Relaxed point defects in TlPb3HfNb3O13 (R3)

Each is one defect in a periodic cell, named by the atoms that it adds and removes. Nearby atoms may have rearranged, and its site needn't be the most stable one. Unless it was free, the lattice is the bulk crystal's, which may come from another functional.

Nb in place of one O atom (Hf4Nb13O51Pb12Tl4, charge +5), loosely relaxed in r2SCAN:
84
Lattice="0 8.8149 6.1092 7.6339 -4.4074 6.1092 7.6339 4.4074 -6.1092" pbc="T T T"
Tl 7.65 4.394 -5.99
O 5.206 2.93 -1.994
O 10.07 3.109 -1.978
O 7.577 7.254 -1.984
O 6.203 5.243 -0.56
O 7.608 2.755 -0.527
O 9.054 5.244 -0.534
Nb 5.665 3.417 -0.158
Nb 9.455 3.196 -0.122
Nb 7.736 6.585 -0.146
Nb 3.91 0.079 0.001
Nb 11.543 0.052 -0.005
Nb 1.906 3.194 -0.011
Nb 13.238 3.309 0.01
Nb 5.795 9.82 -0.021
Nb 9.482 9.906 0.04
Tl 7.633 -0.058 0.108
Tl 3.778 6.63 0.091
Tl 11.489 6.639 0.094
O 5.245 1.39 0.339
O 10.03 1.397 0.323
O 3.809 3.838 0.295
O 6.211 8.006 0.312
O 9.058 7.987 0.327
O 2.411 1.382 0.414
O 11.441 3.825 0.355
O 7.646 10.441 0.432
O 12.863 1.39 0.462
O 11.239 -0.583 1.823
O 6.099 3.507 1.822
O 9.15 3.614 1.814
O 1.518 3.724 1.835
O 7.545 6.18 1.814
O 3.837 -0.464 1.9
O 13.784 3.614 1.891
O 5.265 10.143 1.864
O 10.036 10.07 1.897
Pb 5.713 1.245 2.831
Pb 11.307 4.331 2.834
Pb 9.69 0.992 2.922
Pb 3.72 4.307 2.907
Hf 7.595 4.427 2.892
Pb 5.83 7.622 2.878
Pb 9.504 7.871 2.931
Pb 13.482 1.343 3.049
Pb 7.388 10.992 3.044
Pb 2.021 0.92 3.06
Pb 7.555 -2.049 3.388
Pb 13.197 7.639 3.355
Pb 2.111 7.581 3.507
O 3.81 2.171 3.624
O 11.48 2.205 3.59
O 7.586 8.831 3.639
O 9.894 -1.423 4.13
O 7.565 2.712 4.081
O 9.119 5.248 4.072
O 6.179 5.313 4.115
O 5.388 -1.457 4.186
O 1.5 5.335 4.161
O 13.871 5.461 4.154
O 3.667 9.256 4.167
O 11.505 9.298 4.158
O 9.075 0.778 5.508
O 9.996 7.519 5.517
O 6.157 0.797 5.626
O 3.804 4.935 5.621
O 11.501 5.009 5.577
O 5.244 7.467 5.637
O 7.633 -1.671 5.706
O 2.39 7.412 5.726
O 12.883 7.483 5.693
Nb 7.645 1.949 5.813
Nb 9.743 5.693 5.804
Nb 5.552 5.581 5.93
O 9.098 3.546 6.33
O 6.374 3.676 6.479
O 7.685 5.893 6.455
Nb 7.89 4.288 7.579
O 7.685 2.01 7.901
O 9.749 5.531 7.894
O 5.428 5.741 7.94
Hf 7.645 0.164 9.072
Hf 11.324 6.507 9.066
Hf 3.913 6.582 9.094

Nb in place of one O atom (Hf4Nb13O51Pb12Tl4, charge +7), loosely relaxed in r2SCAN:
84
Lattice="0 8.8149 6.1092 7.6339 -4.4074 6.1092 7.6339 4.4074 -6.1092" pbc="T T T"
Pb 7.598 2.603 -2.721
O 9.88 2.987 -1.994
O 5.332 2.94 -1.942
O 7.327 7.242 -1.889
O 9.16 5.239 -0.719
O 7.636 2.769 -0.462
O 6.253 5.192 -0.366
Nb 7.77 6.383 -0.295
Nb 11.44 0.153 0.034
Nb 5.615 3.332 -0.012
Nb 9.564 3.253 -0.032
Tl 3.865 6.643 0.033
Tl 7.65 13.183 0.041
O 7.666 10.265 0.137
Tl 7.644 -0.009 0.15
O 8.974 8.027 0.174
O 2.415 1.391 0.291
O 3.794 3.822 0.321
O 11.435 3.835 0.287
O 5.234 1.38 0.427
O 12.825 1.399 0.364
O 10 1.432 0.477
O 5.865 9.319 1.523
O 7.307 6.906 1.62
Nb 7.841 8.883 1.605
O 9.057 3.944 1.717
O 3.653 -0.569 1.825
O 13.732 3.491 1.812
O 9.683 9.967 1.76
O 11.445 -0.493 1.905
O 1.464 3.495 1.863
O 6.109 3.518 1.919
Pb 2.068 0.986 2.815
Pb 13.299 1.261 2.81
Pb 3.747 4.286 2.832
Pb 11.349 4.328 2.898
Hf 11.32 10.916 2.939
Pb 5.766 1.19 2.97
Hf 11.345 -2.142 3.123
Pb 9.563 0.969 3.103
Hf 7.606 4.347 3.078
Pb 5.36 7.477 3.213
Pb 9.927 7.506 3.418
O 3.834 2.156 3.533
O 7.787 8.889 3.546
O 11.398 2.195 3.589
O 1.525 5.239 3.97
O 13.745 5.367 4.011
O 5.192 -1.485 4.108
O 9.916 -1.321 4.112
O 7.683 2.678 4.076
O 6.239 5.393 4.124
O 3.885 9.304 4.132
O 9.107 5.277 4.151
O 11.3 9.278 4.188
O 3.887 4.973 5.539
O 11.481 4.965 5.536
O 2.405 7.473 5.508
O 7.595 -1.667 5.598
O 6.213 0.822 5.556
O 9.092 0.816 5.639
Nb 2.11 5.634 5.722
O 10.016 7.412 5.678
O 5.282 7.458 5.675
O 12.867 7.509 5.746
Nb 13.214 5.705 5.785
Nb 5.676 -0.993 5.942
Nb 7.754 2.152 6.021
Nb 9.428 -1.225 6.074
Tl 3.825 2.234 6.13
Nb 5.815 5.44 6.059
Nb 9.505 5.506 6.103
Nb 3.947 8.838 6.061
O 6.265 3.602 6.395
O 9.073 3.56 6.418
O 7.671 6.014 6.537
O 7.547 1.753 7.929
O 10.171 5.623 7.939
O 5.243 5.693 7.953
Pb 5.817 3.315 8.868
Hf 7.573 0.01 9.002
Pb 9.498 3.458 9.013
Pb 7.384 6.612 9.147
O 7.594 4.433 9.665

Nb in place of one O atom (Hf4Nb13O51Pb12Tl4, charge -1), loosely relaxed in r2SCAN:
84
Lattice="0 8.8149 6.1092 7.6339 -4.4074 6.1092 7.6339 4.4074 -6.1092" pbc="T T T"
O 5.278 2.916 -1.996
O 9.972 3.174 -1.983
O 7.551 7.187 -2
O 6.188 5.23 -0.562
O 7.614 2.77 -0.477
O 9.034 5.251 -0.492
Nb 9.438 3.209 -0.085
Nb 5.636 3.436 -0.14
Nb 7.741 6.616 -0.128
Tl 7.648 0.024 0.036
Nb 11.576 0.044 -0.039
Tl 11.42 6.599 0.038
O 2.398 1.393 0.321
O 10.023 1.418 0.322
O 3.807 3.855 0.292
O 6.198 8.017 0.287
O 7.656 10.437 0.346
O 5.242 1.386 0.375
O 12.865 1.389 0.404
O 11.445 3.836 0.353
O 9.047 7.965 0.362
O 11.289 -0.521 1.841
O 6.116 3.519 1.819
O 9.14 3.635 1.843
O 1.533 3.651 1.83
O 7.47 6.134 1.795
O 5.317 10.222 1.831
O 3.721 -0.421 1.895
O 13.791 3.539 1.891
O 9.97 10.065 1.905
Pb 1.973 0.947 2.906
Pb 5.754 1.24 2.876
Pb 13.48 1.321 2.931
Pb 3.704 4.311 2.939
Pb 11.299 4.345 2.86
Hf 7.58 4.439 2.93
Pb 7.399 11.028 2.913
Hf 3.774 -2.166 3.006
Pb 7.426 -1.96 3.002
Pb 9.646 0.912 2.962
Pb 5.855 7.587 2.971
Pb 9.605 7.894 2.99
Pb 13.13 7.576 3.115
Pb 2.481 7.401 3.218
O 11.492 2.178 3.537
O 3.752 2.103 3.593
O 7.649 8.921 3.6
O 9.982 -1.31 4.109
O 7.445 2.728 4.075
O 9.12 5.263 4.06
O 6.205 5.372 4.146
O 13.866 5.407 4.122
O 5.291 -1.448 4.182
O 1.535 5.178 4.161
O 3.744 9.312 4.175
O 11.371 9.346 4.157
O 9.045 0.821 5.56
O 3.836 4.888 5.647
O 11.48 4.998 5.589
O 5.29 7.476 5.634
O 9.991 7.461 5.608
O 12.844 7.466 5.64
O 7.621 -1.623 5.658
O 6.187 0.823 5.663
O 2.474 7.354 5.707
Nb 7.715 2.153 5.918
Nb 9.61 5.618 5.903
Nb 9.473 -1.225 6.028
Nb 13.367 5.416 6.024
Nb 5.646 -0.996 6.054
Tl 11.426 2.214 6.132
Nb 1.878 5.543 6.087
Nb 5.647 5.451 6.058
Nb 3.972 8.829 6.062
O 9.116 3.556 6.255
O 6.288 3.63 6.603
O 7.701 5.886 6.573
O 5.235 5.956 7.884
O 7.716 1.873 7.969
Nb 7.984 4.186 8
O 9.919 5.539 7.95
Hf 7.66 0.105 9.056
Hf 11.367 6.536 9.051
Tl 7.717 4.361 11.692

Nb in place of one O atom (Hf4Nb13O51Pb12Tl4, charge -3), relaxed in r2SCAN:
84
Lattice="0 8.8149 6.1092 7.6339 -4.4074 6.1092 7.6339 4.4074 -6.1092" pbc="T T T"
Tl 7.608 4.935 -5.308
O 5.331 2.985 -2.042
O 9.996 3.152 -2.042
O 7.471 7.128 -1.996
O 7.638 2.736 -0.521
O 6.213 5.205 -0.493
O 9.037 5.249 -0.533
Nb 9.483 3.176 -0.134
Nb 5.686 3.387 -0.141
Nb 7.755 6.611 -0.096
O 5.167 1.393 0.271
O 10.056 1.404 0.28
O 12.831 1.432 0.322
O 2.401 1.458 0.298
O 3.842 3.88 0.268
O 11.42 3.89 0.281
O 6.169 7.997 0.275
O 9.004 7.99 0.328
O 7.614 10.47 0.456
O 3.72 -0.482 1.801
O 11.331 -0.492 1.785
O 6.196 3.445 1.786
O 9.123 3.65 1.766
O 1.549 3.651 1.806
O 7.502 6.143 1.808
O 9.959 10.109 1.826
O 5.337 10.212 1.824
O 13.73 3.531 1.869
Pb 11.174 4.412 2.83
Pb 9.565 0.912 2.887
Pb 5.853 1.245 2.916
Hf 7.604 4.423 2.933
Pb 3.758 4.46 2.936
Pb 9.666 7.95 2.899
Pb 7.541 10.972 2.905
Pb 5.811 7.595 2.98
Pb 2.097 1.035 3.082
Pb 13.352 1.341 3.111
O 11.181 2.294 3.493
O 4.022 2.301 3.569
O 7.67 8.822 3.615
O 7.518 2.685 4.032
O 6.159 5.342 4.046
O 10.014 -1.274 4.085
O 1.664 4.9 4.064
O 9.159 5.152 4.06
O 3.704 9.326 4.083
O 11.352 9.323 4.1
O 5.281 -1.457 4.156
O 14.128 5.558 4.201
O 6.143 0.868 5.515
O 9.074 0.871 5.537
O 11.505 5.022 5.512
O 3.845 5.1 5.551
O 10.075 7.436 5.575
O 5.214 7.473 5.589
O 2.149 7.6 5.594
O 13.082 7.551 5.619
O 7.634 -1.537 5.713
Nb 7.757 2.234 5.95
Nb 1.851 5.584 5.89
Nb 9.539 -1.13 6.014
Nb 5.645 -0.926 5.99
Nb 13.301 5.391 6.047
Nb 5.684 5.472 6.014
Nb 9.491 5.648 5.961
Nb 3.874 8.832 5.984
Nb 11.641 8.829 5.988
Tl 11.423 2.228 6.082
Tl 3.826 2.261 6.114
Tl 7.622 8.753 6.182
O 7.662 6.095 6.281
O 6.246 3.631 6.368
O 9.037 3.601 6.367
O 7.502 1.614 7.789
O 10.056 5.629 7.859
O 5.293 5.754 7.905
Pb 5.712 3.154 8.827
Pb 9.764 3.367 8.917
Hf 7.646 -0.006 9.021
Hf 3.817 6.62 9.022
Hf 11.431 6.622 9.048
Pb 7.614 5.92 9.614
Nb 7.678 3.099 11.021

Nb in place of one O atom (Hf4Nb13O51Pb12Tl4, charge +2, atomic moments summing to 0.8 μB), loosely relaxed in r2SCAN:
84
Lattice="0 8.8149 6.1092 7.6339 -4.4074 6.1092 7.6339 4.4074 -6.1092" pbc="T T T"
O 5.263 2.935 -1.976
O 10.093 3.08 -1.981
O 7.538 7.198 -1.971
O 7.635 2.758 -0.528
O 6.208 5.229 -0.515
O 9.064 5.228 -0.525
Nb 9.465 3.191 -0.136
Nb 5.672 3.434 -0.128
Nb 7.785 6.61 -0.126
Nb 11.566 0.042 -0.021
Nb 3.919 0.057 -0.042
Nb 1.894 3.2 -0.01
Nb 13.267 3.37 -0.024
Tl 3.824 6.604 0.02
Nb 5.732 9.801 -0.016
Tl 7.639 -0.027 0.058
Tl 11.467 6.624 0.052
O 10.034 1.395 0.337
O 3.83 3.837 0.335
O 11.459 3.838 0.348
O 9.056 7.983 0.346
O 2.411 1.388 0.401
O 5.237 1.371 0.352
O 12.876 1.387 0.408
O 6.225 8.004 0.356
O 7.636 10.454 0.401
O 6.174 3.455 1.828
O 9.179 3.601 1.823
O 7.563 6.147 1.831
O 3.789 -0.5 1.882
O 11.297 -0.516 1.859
O 13.795 3.532 1.895
O 1.523 3.686 1.862
O 10.06 10.04 1.864
O 5.299 10.174 1.894
Pb 9.689 1.003 2.912
Pb 5.743 1.281 2.854
Pb 11.289 4.344 2.852
Hf 7.638 4.41 2.913
Pb 5.852 7.615 2.873
Pb 9.537 7.895 2.916
Pb 2.032 0.867 2.978
Pb 13.502 1.322 2.979
Pb 3.639 4.339 2.956
Pb 7.384 11.03 2.994
Pb 2.211 7.581 3.163
Pb 7.587 -1.847 3.276
Pb 13.068 7.508 3.256
O 11.5 2.202 3.536
O 3.783 2.137 3.599
O 7.613 8.878 3.607
O 7.558 2.716 4.122
O 9.139 5.166 4.127
O 6.196 5.315 4.104
O 5.369 -1.459 4.181
O 9.968 -1.327 4.161
O 1.503 5.212 4.168
O 13.832 5.374 4.181
O 3.684 9.3 4.174
O 11.431 9.3 4.159
O 9.089 0.829 5.611
O 3.812 4.943 5.61
O 10.005 7.459 5.601
O 7.656 -1.621 5.676
O 6.198 0.813 5.678
O 11.47 4.967 5.674
O 2.396 7.405 5.674
O 5.238 7.444 5.659
O 12.85 7.444 5.68
Nb 7.701 2.066 5.925
Nb 5.583 5.522 5.918
Nb 9.644 5.64 5.925
Nb 1.834 5.606 6.083
O 6.263 3.637 6.48
O 8.978 3.592 6.518
O 7.669 5.982 6.469
Nb 7.621 4.426 7.819
O 7.567 1.91 7.99
O 9.814 5.627 7.98
O 5.495 5.707 7.975
Hf 7.623 0.127 9.078
Hf 3.923 6.556 9.066
Hf 11.348 6.555 9.078
Tl 7.646 4.403 11.946

Nb in place of one O atom (Hf4Nb13O51Pb12Tl4, charge +4, atomic moments summing to 0.8 μB), loosely relaxed in r2SCAN:
84
Lattice="0 8.8149 6.1092 7.6339 -4.4074 6.1092 7.6339 4.4074 -6.1092" pbc="T T T"
Tl 7.615 4.418 -6.044
O 5.228 2.919 -1.986
O 10.1 3.091 -1.981
O 7.579 7.244 -1.98
O 6.202 5.246 -0.554
O 7.622 2.765 -0.537
O 9.057 5.237 -0.544
Nb 5.666 3.429 -0.156
Nb 7.75 6.586 -0.15
Nb 9.469 3.181 -0.134
Nb 11.555 0.031 -0.013
Nb 3.924 0.073 0
Nb 1.9 3.194 -0.016
Nb 13.256 3.334 -0.011
Nb 5.771 9.811 -0.032
Nb 9.471 9.918 0.036
Tl 7.641 -0.059 0.093
Tl 11.488 6.628 0.071
O 5.247 1.388 0.344
O 10.03 1.39 0.327
O 3.82 3.844 0.306
O 11.455 3.829 0.348
O 6.212 8.002 0.324
O 9.058 7.986 0.329
O 2.419 1.384 0.412
O 12.864 1.389 0.437
O 7.641 10.438 0.426
O 11.271 -0.56 1.841
O 6.127 3.49 1.817
O 9.169 3.612 1.809
O 1.533 3.713 1.846
O 7.549 6.174 1.816
O 3.839 -0.485 1.896
O 13.796 3.576 1.893
O 5.283 10.144 1.875
O 10.06 10.061 1.884
Pb 5.738 1.271 2.834
Pb 11.296 4.34 2.84
Pb 9.701 0.998 2.925
Pb 3.692 4.319 2.906
Hf 7.618 4.422 2.886
Pb 5.839 7.625 2.854
Pb 2.038 0.892 3.04
Pb 13.483 1.361 3.031
Pb 9.523 7.872 2.955
Pb 7.378 10.999 3.028
Pb 7.606 -1.933 3.297
Pb 13.131 7.556 3.262
Pb 2.028 7.644 3.534
O 3.807 2.174 3.599
O 11.483 2.217 3.608
O 7.589 8.837 3.622
O 9.934 -1.395 4.143
O 7.574 2.71 4.076
O 9.128 5.224 4.077
O 6.18 5.307 4.101
O 5.392 -1.459 4.183
O 1.5 5.34 4.153
O 13.865 5.421 4.162
O 3.667 9.251 4.168
O 11.466 9.291 4.158
O 9.082 0.797 5.541
O 3.795 4.936 5.608
O 11.488 4.99 5.607
O 10.002 7.477 5.561
O 7.65 -1.662 5.687
O 6.189 0.807 5.657
O 2.386 7.414 5.733
O 5.239 7.454 5.656
O 12.88 7.467 5.682
Nb 7.679 2.012 5.846
Nb 5.558 5.55 5.903
Nb 9.696 5.643 5.853
Tl 11.379 2.24 6.215
O 9.028 3.582 6.376
O 7.655 5.927 6.447
O 6.305 3.663 6.457
Nb 7.748 4.352 7.682
O 7.635 1.974 7.936
O 9.774 5.576 7.928
O 5.492 5.681 7.965
Hf 7.647 0.161 9.06
Hf 11.332 6.509 9.059
Hf 3.946 6.558 9.086

Nb in place of one O atom (Hf4Nb13O51Pb12Tl4, charge +6, atomic moments summing to 0.8 μB), loosely relaxed in r2SCAN:
84
Lattice="0 8.8149 6.1092 7.6339 -4.4074 6.1092 7.6339 4.4074 -6.1092" pbc="T T T"
Pb 7.6 2.5 -2.709
O 5.342 2.927 -1.953
O 9.886 2.992 -1.995
O 7.349 7.208 -1.935
O 9.157 5.244 -0.682
O 7.636 2.758 -0.45
O 6.236 5.191 -0.4
Nb 7.749 6.404 -0.283
Nb 11.46 0.139 0.017
Nb 5.616 3.332 -0.022
Nb 9.554 3.253 -0.04
Tl 11.444 6.644 0.043
Tl 3.871 6.65 0.036
Tl 7.639 -0.007 0.132
O 9.036 8 0.134
O 7.654 10.351 0.117
Tl 7.655 13.172 0.054
O 2.411 1.397 0.294
O 3.797 3.83 0.308
O 11.438 3.84 0.283
O 5.229 1.384 0.428
O 12.837 1.397 0.35
O 10.022 1.433 0.462
Nb 7.822 8.871 1.508
O 5.819 9.396 1.55
O 9.075 3.889 1.739
O 7.357 6.824 1.65
O 3.646 -0.548 1.84
O 13.735 3.488 1.802
O 9.691 9.97 1.766
O 11.462 -0.508 1.889
O 1.474 3.507 1.854
O 6.108 3.537 1.909
Pb 13.323 1.259 2.806
Pb 3.76 4.302 2.844
Pb 2.056 0.993 2.851
Pb 11.363 4.341 2.9
Hf 11.309 10.918 2.928
Pb 5.765 1.205 2.973
Hf 11.352 -2.15 3.11
Pb 9.585 0.985 3.102
Hf 7.606 4.363 3.064
Pb 5.486 7.554 3.263
Pb 9.84 7.541 3.42
O 3.835 2.169 3.548
O 7.666 8.813 3.547
O 11.421 2.2 3.585
O 1.522 5.241 3.975
O 13.736 5.31 4.019
O 5.195 -1.481 4.099
O 9.934 -1.308 4.104
O 7.665 2.697 4.078
O 9.091 5.292 4.143
O 6.228 5.377 4.139
O 3.868 9.313 4.141
O 11.291 9.278 4.177
O 3.886 4.983 5.543
O 11.459 4.968 5.535
O 2.418 7.472 5.516
O 7.601 -1.661 5.589
O 6.213 0.823 5.552
O 9.086 0.821 5.634
Nb 2.083 5.624 5.744
O 10.007 7.42 5.684
O 5.283 7.458 5.726
O 12.879 7.511 5.701
Nb 13.211 5.686 5.798
Nb 5.674 -0.99 5.933
Nb 7.754 2.163 6.024
Nb 9.43 -1.219 6.068
Nb 5.794 5.434 6.066
Nb 9.498 5.518 6.093
Nb 3.935 8.833 6.066
O 6.258 3.596 6.408
O 9.073 3.565 6.411
O 7.663 6.015 6.538
O 7.545 1.75 7.929
O 10.146 5.63 7.941
O 5.241 5.68 7.972
Pb 5.824 3.311 8.894
Hf 7.578 0.002 9
Pb 9.536 3.458 9.029
Pb 7.384 6.597 9.139
O 7.613 4.425 9.677

Nb in place of one O atom (Hf4Nb13O51Pb12Tl4, charge -2, atomic moments summing to 0.9 μB), loosely relaxed in r2SCAN:
84
Lattice="0 8.8149 6.1092 7.6339 -4.4074 6.1092 7.6339 4.4074 -6.1092" pbc="T T T"
Tl 7.615 5.007 -5.367
O 5.325 2.978 -2.035
O 10.009 3.146 -2.032
O 7.476 7.124 -2.01
O 7.64 2.731 -0.514
O 6.212 5.199 -0.51
O 9.049 5.245 -0.547
Nb 9.488 3.164 -0.129
Nb 5.69 3.383 -0.14
Nb 7.763 6.6 -0.114
Tl 7.617 -0.052 0.078
O 5.162 1.39 0.272
O 10.059 1.395 0.28
O 12.828 1.437 0.329
O 2.399 1.467 0.3
O 3.842 3.885 0.268
O 11.423 3.894 0.285
O 6.169 7.99 0.268
O 9.004 7.988 0.305
O 7.602 10.482 0.459
O 3.721 -0.484 1.808
O 11.338 -0.49 1.787
O 6.188 3.441 1.793
O 9.131 3.641 1.771
O 1.547 3.653 1.809
O 7.507 6.138 1.795
O 9.958 10.106 1.84
O 5.325 10.195 1.83
O 13.727 3.53 1.862
Pb 11.178 4.399 2.839
Pb 9.568 0.913 2.882
Pb 5.857 1.252 2.909
Pb 3.733 4.437 2.941
Hf 7.604 4.424 2.93
Pb 9.659 7.95 2.908
Pb 7.542 10.984 2.906
Pb 5.837 7.589 2.987
Pb 2.111 1.003 3.073
Pb 13.34 1.322 3.092
O 11.22 2.264 3.49
O 3.988 2.261 3.558
O 7.671 8.839 3.628
O 7.521 2.692 4.041
O 1.633 4.999 4.043
O 6.167 5.345 4.049
O 9.997 -1.279 4.081
O 9.158 5.161 4.061
O 3.691 9.323 4.083
O 11.367 9.312 4.104
O 5.3 -1.468 4.152
O 14.134 5.578 4.211
O 6.143 0.876 5.519
O 9.072 0.876 5.546
O 11.501 5.015 5.51
O 3.838 5.087 5.556
O 10.074 7.44 5.579
O 5.204 7.469 5.592
O 13.1 7.538 5.639
O 2.141 7.602 5.621
O 7.636 -1.544 5.705
Nb 1.854 5.578 5.912
Nb 9.551 -1.119 6.013
Nb 5.642 -0.908 5.983
Nb 7.76 2.248 5.959
Nb 5.678 5.467 6.01
Nb 9.476 5.663 5.955
Nb 3.871 8.83 5.989
Nb 11.662 8.829 5.989
Tl 11.425 2.218 6.078
Tl 3.818 2.266 6.112
Nb 13.281 5.368 6.064
O 7.656 6.098 6.291
O 6.241 3.629 6.371
O 9.045 3.605 6.365
O 7.498 1.639 7.809
O 10.055 5.63 7.86
O 5.296 5.749 7.909
Pb 5.7 3.156 8.834
Pb 9.794 3.431 8.901
Hf 7.638 -0.008 9.016
Hf 3.823 6.611 9.028
Hf 11.426 6.627 9.052
Pb 7.588 5.908 9.589
Nb 7.694 3.046 11.008

Nb in place of one Hf atom (Hf3Nb13O52Pb12Tl4, charge +1), loosely relaxed in r2SCAN:
84
Lattice="0 8.8149 6.1092 7.6339 -4.4074 6.1092 7.6339 4.4074 -6.1092" pbc="T T T"
Tl 7.638 4.404 -6.086
O 5.343 2.958 -1.981
O 10.022 3.137 -1.988
O 7.531 7.11 -1.989
O 7.646 2.757 -0.458
O 9.059 5.247 -0.461
O 6.191 5.225 -0.449
Nb 9.477 3.194 -0.126
Nb 5.665 3.422 -0.121
Nb 7.767 6.618 -0.131
Tl 7.642 0.001 0.017
Tl 3.817 6.603 0.011
Tl 11.449 6.618 0.018
O 2.397 1.399 0.331
O 10.032 1.416 0.346
O 12.867 1.37 0.345
O 3.845 3.83 0.347
O 6.213 8.004 0.349
O 7.648 10.451 0.332
O 5.235 1.374 0.363
O 11.461 3.842 0.354
O 9.031 7.972 0.361
O 3.722 -0.462 1.856
O 11.348 -0.462 1.855
O 6.225 3.476 1.876
O 13.788 3.46 1.865
O 1.557 3.615 1.857
O 9.137 3.647 1.869
O 7.53 6.089 1.869
O 9.985 10.057 1.86
O 5.37 10.207 1.862
Pb 9.679 0.922 2.902
Pb 2.055 0.959 2.88
Pb 5.797 1.301 2.906
Pb 13.421 1.292 2.87
Pb 11.276 4.349 2.888
Pb 3.598 4.368 2.898
Pb 5.857 7.585 2.898
Pb 9.631 7.926 2.894
Pb 7.442 10.962 2.88
Nb 7.638 4.421 2.966
O 11.45 2.192 3.547
O 3.827 2.207 3.557
O 7.643 8.804 3.553
O 5.335 -1.458 4.136
O 10.036 -1.261 4.128
O 7.523 2.766 4.122
O 1.526 5.142 4.135
O 9.105 5.128 4.13
O 6.258 5.312 4.12
O 13.845 5.338 4.126
O 3.714 9.319 4.128
O 11.332 9.321 4.131
O 7.643 -1.645 5.649
O 6.19 0.826 5.626
O 9.05 0.843 5.634
O 3.836 4.969 5.64
O 11.454 4.961 5.634
O 2.377 7.429 5.649
O 5.25 7.447 5.63
O 10.007 7.421 5.642
O 12.873 7.446 5.644
Nb 9.478 -1.219 6.006
Nb 5.661 -0.972 6.004
Nb 7.772 2.211 6.026
Nb 5.659 5.397 6.027
Nb 13.288 5.388 6.003
Nb 1.844 5.633 6.006
Nb 9.483 5.633 6.029
Nb 3.965 8.823 6.007
Nb 11.59 8.825 6.005
O 6.212 3.605 6.436
O 9.049 3.571 6.448
O 7.651 6.044 6.438
O 7.539 1.749 7.966
O 9.973 5.657 7.975
O 5.373 5.803 7.97
Pb 5.859 3.153 9.029
Pb 9.612 3.503 9.024
Pb 7.433 6.564 9.026
Hf 7.634 0.002 9.066
Hf 3.815 6.615 9.067
Hf 11.454 6.614 9.069
O 7.637 4.402 9.686

Nb in place of one Tl atom (Hf4Nb13O52Pb12Tl3, charge +4), relaxed in r2SCAN:
84
Lattice="0 8.8149 6.1092 7.6339 -4.4074 6.1092 7.6339 4.4074 -6.1092" pbc="T T T"
O 7.235 4.441 -5.055
Pb 5.779 5.62 -3.036
O 5.306 3.025 -2.002
O 10.088 3.199 -1.962
O 7.551 7.116 -1.991
O 7.659 2.779 -0.474
O 6.202 5.244 -0.487
O 9.074 5.265 -0.453
Nb 0.626 0.507 -0.32
Nb 9.531 3.188 -0.092
Nb 5.784 3.405 -0.148
Nb 7.754 6.626 -0.109
Nb 9.362 10.074 -0.101
Tl 3.82 6.631 0.056
Tl 11.41 6.649 0.098
O 2.284 1.39 0.331
O 5.189 1.412 0.287
O 10.071 1.379 0.288
O 11.556 3.713 0.345
O 3.822 3.843 0.279
O 6.171 7.989 0.309
O 8.997 8.074 0.304
O 7.564 10.433 0.328
O 13.913 3.311 1.731
O 3.746 -0.456 1.83
O 11.429 -0.399 1.776
O 6.131 3.477 1.831
O 1.557 3.645 1.845
O 9.181 3.592 1.836
O 5.303 10.228 1.824
O 9.956 10.155 1.822
O 7.588 6.195 1.861
Pb 9.471 7.881 2.782
Pb 7.415 11.03 2.776
Pb 9.646 1.052 2.888
Pb 5.766 1.36 2.899
Hf 7.612 4.419 2.934
Pb 5.825 7.588 2.888
Pb 3.645 4.395 3.008
Pb 11.226 4.376 3.012
Pb 2.013 0.993 3.055
Pb 13.458 7.543 3.152
O 7.581 8.812 3.513
O 3.837 2.246 3.664
O 11.393 2.231 3.653
O 9.989 -1.236 4.101
O 7.513 2.713 4.108
O 9.139 5.111 4.126
O 1.46 5.287 4.108
O 6.167 5.336 4.1
O 13.788 5.316 4.099
O 3.631 9.355 4.126
O 5.396 -1.633 4.221
O 11.39 9.343 4.164
O 6.105 0.871 5.513
O 9.854 7.377 5.55
O 12.769 7.417 5.532
O 7.688 -1.978 5.61
O 8.922 0.804 5.628
O 11.394 4.917 5.634
O 3.739 5.055 5.593
O 5.177 7.469 5.579
O 2.036 7.713 5.663
Nb 11.257 8.528 5.909
Nb 5.733 -0.879 5.978
Nb 9.624 -0.95 6.018
Nb 7.602 2.289 6.027
Nb 5.576 5.433 5.968
Nb 9.371 5.438 6.035
Nb 13.233 5.366 6.013
Nb 3.958 8.847 6.037
Tl 7.562 8.822 6.046
O 6.145 3.613 6.374
O 7.595 5.996 6.412
O 8.996 3.537 6.488
O 7.411 1.691 7.902
O 9.942 5.692 7.944
O 5.356 5.86 7.924
Pb 7.384 6.647 8.934
Hf 7.617 -0.013 9.047
Pb 9.716 3.505 9.064
Hf 3.809 6.614 9.066
Hf 11.415 6.654 9.06
O 7.715 4.481 10.019
